Relaxed structures: Fm-3m CaF2(111) on Cmcm DyCl3(021)

3 cells of CaF2(111) on 1 of DyCl3(021), with [10-1] along [100]; the film is strained by +3.5% and −1.6% in the plane and −0.7% along its normal. The learned potential PET-MAD placed the film on the substrate, for up to three pairs of terminations. DFT then relaxed up to 6 Å on each side of the interface, with the rest of the substrate held and the rest of the film rigid, and the same atoms of each slab alone.

The interface (18 Ca, 24 Cl, 8 Dy and 36 F atoms), relaxed in r2SCAN+rVV10:
86
Lattice="3.7769 0 0 1.8885 10.3164 0 0 0 51.84" pbc="T T F"
Cl 3.775 8.03 6.731
Cl 3.777 5.16 8.191
Dy 1.886 7.153 8.46
Cl 1.889 2.513 9.167
Cl 3.777 8.308 9.966
Dy 3.777 3.561 10.684
Cl 1.89 5.592 10.862
Cl 3.776 0.729 11.307
Cl 1.888 3.036 12.647
Cl 1.889 8.5 13.085
Dy 1.888 0.193 13.254
Cl 3.777 5.885 14.02
Cl 3.777 1.254 14.777
Dy 1.889 6.946 15.542
Cl 3.777 8.956 15.711
Cl 1.888 4.104 16.15
Cl 3.777 6.409 17.486
Cl 1.889 1.557 17.925
Dy 3.777 3.567 18.094
Cl 1.889 9.258 18.859
Cl 1.888 4.628 19.616
Dy 1.888 0.003 20.382
Cl 3.777 2.013 20.551
Cl 3.779 7.503 21.01
Cl 1.889 9.763 22.359
Cl 3.781 4.988 22.772
Dy 1.891 6.955 22.957
Cl 1.891 2.36 23.355
Cl 3.78 7.922 24.573
Dy 3.78 3.166 25.114
Cl 1.891 5.105 25.455
Cl 1.891 1.558 26.328
F 3.783 3.597 27.331
F 1.899 6.457 28.112
F 3.79 9.659 28.134
Ca 1.897 4.215 28.634
Ca 3.789 0.487 28.69
Ca 3.788 7.492 28.811
F 1.9 1.913 29.353
F 3.787 5.182 29.523
F 1.901 8.665 29.607
F 3.789 0.658 30.975
F 1.899 4.044 31.026
F 3.789 7.45 31.109
Ca 1.9 1.788 31.773
Ca 3.788 5.175 31.835
Ca 1.9 8.622 31.857
F 3.788 2.903 32.584
F 1.9 6.33 32.607
F 3.789 9.813 32.57
F 1.9 1.711 34.154
F 3.789 5.149 34.154
F 1.9 8.588 34.154
Ca 3.788 2.868 34.925
Ca 1.9 6.307 34.925
Ca 3.789 9.746 34.925
F 3.789 0.587 35.697
F 1.9 4.026 35.697
F 3.789 7.465 35.697
F 3.789 2.857 37.264
F 1.9 6.296 37.264
F 3.789 9.735 37.264
Ca 3.788 0.576 38.036
Ca 1.9 4.014 38.036
Ca 3.789 7.453 38.036
F 1.9 1.733 38.807
F 3.789 5.172 38.807
F 1.9 8.611 38.807
F 3.79 0.541 40.376
F 1.902 3.98 40.376
F 3.79 7.419 40.376
Ca 1.901 1.693 41.15
Ca 3.789 5.132 41.15
Ca 1.901 8.57 41.15
F 3.792 2.843 41.923
F 1.903 6.282 41.923
F 3.792 9.72 41.923
F 1.906 1.637 43.464
F 3.795 5.076 43.464
F 1.906 8.515 43.464
Ca 3.794 2.793 44.244
Ca 1.905 6.232 44.244
Ca 3.794 9.671 44.244
F 3.795 0.484 45.038
F 1.907 3.923 45.038
F 3.795 7.362 45.038

The strained slab of Fm-3m CaF2(111) alone (18 Ca and 36 F atoms), relaxed in r2SCAN+rVV10:
54
Lattice="3.7769 0 0 1.8885 10.3164 0 0 0 30.24" pbc="T T F"
F 3.793 2.973 6.564
F 1.906 6.41 6.562
F 3.794 9.847 6.561
Ca 3.792 0.653 7.358
Ca 1.903 4.094 7.358
Ca 3.792 7.533 7.357
F 1.906 1.812 8.137
F 3.793 5.254 8.137
F 1.906 8.694 8.136
F 3.793 0.61 9.678
F 1.905 4.048 9.677
F 3.793 7.488 9.677
Ca 1.903 1.758 10.451
Ca 3.792 5.197 10.451
Ca 1.903 8.637 10.451
F 3.792 2.912 11.225
F 1.904 6.35 11.225
F 3.792 9.789 11.227
F 1.903 1.72 12.794
F 3.791 5.159 12.794
F 1.903 8.598 12.794
Ca 3.791 2.878 13.566
Ca 1.902 6.316 13.566
Ca 3.791 9.755 13.566
F 3.791 0.597 14.337
F 1.903 4.035 14.337
F 3.791 7.474 14.337
F 3.791 2.866 15.904
F 1.903 6.305 15.904
F 3.791 9.744 15.904
Ca 3.791 0.585 16.676
Ca 1.902 4.024 16.676
Ca 3.791 7.463 16.676
F 1.903 1.743 17.447
F 3.791 5.182 17.447
F 1.903 8.62 17.447
F 3.793 0.55 19.017
F 1.905 3.989 19.017
F 3.793 7.428 19.017
Ca 1.903 1.702 19.791
Ca 3.792 5.141 19.791
Ca 1.903 8.58 19.791
F 3.794 2.852 20.564
F 1.906 6.291 20.564
F 3.794 9.73 20.564
F 1.909 1.647 22.104
F 3.797 5.085 22.104
F 1.909 8.524 22.104
Ca 3.796 2.803 22.884
Ca 1.908 6.241 22.884
Ca 3.796 9.68 22.884
F 3.798 0.493 23.679
F 1.909 3.932 23.679
F 3.798 7.371 23.679

The interface (18 Ca, 24 Cl, 8 Dy and 36 F atoms), relaxed in r2SCAN+rVV10:
86
Lattice="3.7769 0 0 1.8885 10.3164 0 0 0 51.84" pbc="T T F"
Cl 1.887 9.673 6.529
Cl 3.778 2.232 8.059
Dy 1.887 0.299 8.175
Cl 3.776 7.738 8.684
Cl 1.888 10.03 10.092
Cl 3.778 5.176 10.434
Dy 1.887 7.187 10.65
Cl 1.888 2.533 11.38
Cl 3.776 8.212 12.191
Dy 3.777 3.573 12.913
Cl 1.889 5.583 13.082
Cl 3.777 0.73 13.52
Cl 1.888 3.036 14.857
Cl 1.889 8.5 15.296
Dy 1.888 0.193 15.465
Cl 3.777 5.885 16.23
Cl 3.777 1.254 16.987
Dy 1.889 6.946 17.752
Cl 3.777 8.956 17.921
Cl 1.888 4.104 18.36
Cl 3.777 6.409 19.697
Cl 1.889 1.557 20.135
Dy 3.777 3.567 20.304
Cl 1.887 9.215 21.083
Cl 1.888 4.637 21.828
Dy 3.775 10.308 22.578
Cl 3.775 2.03 22.742
Cl 3.778 7.462 23.329
Cl 1.887 9.869 24.526
Dy 1.889 6.909 25.306
Cl 3.778 5.003 25.382
Cl 3.778 8.319 26.642
F 1.89 6.281 27.474
F 1.891 0.363 28.302
F 3.779 3.563 28.251
Ca 3.779 5.79 28.787
Ca 1.891 9.555 28.907
Ca 1.891 2.543 28.992
F 3.78 8.125 29.572
F 1.891 4.821 29.711
F 3.779 1.372 29.792
F 3.779 5.976 31.208
F 1.891 9.382 31.18
F 1.891 2.57 31.295
Ca 1.891 4.85 32.021
Ca 3.779 8.233 31.969
Ca 3.779 1.406 32.052
F 1.891 0.215 32.766
F 3.779 3.694 32.799
F 1.891 7.12 32.775
F 3.78 1.437 34.345
F 1.891 4.876 34.345
F 3.78 8.315 34.345
Ca 1.891 0.28 35.117
Ca 3.779 3.718 35.117
Ca 1.891 7.157 35.117
F 1.891 2.561 35.888
F 3.78 5.999 35.888
F 1.891 9.438 35.888
F 1.891 0.291 37.456
F 3.78 3.73 37.456
F 1.891 7.168 37.456
Ca 1.891 2.572 38.227
Ca 3.779 6.011 38.227
Ca 1.891 9.45 38.227
F 3.78 1.414 38.999
F 1.891 4.853 38.999
F 3.78 8.292 38.999
F 1.893 2.607 40.568
F 3.781 6.045 40.568
F 1.893 9.484 40.568
Ca 3.78 1.455 41.342
Ca 1.891 4.894 41.342
Ca 3.78 8.333 41.342
F 1.894 0.305 42.115
F 3.783 3.744 42.115
F 1.894 7.183 42.115
F 3.786 1.51 43.656
F 1.897 4.949 43.656
F 3.786 8.388 43.656
Ca 1.896 0.355 44.436
Ca 3.784 3.793 44.436
Ca 1.896 7.232 44.436
F 1.897 2.664 45.23
F 3.786 6.103 45.23
F 1.897 9.541 45.23
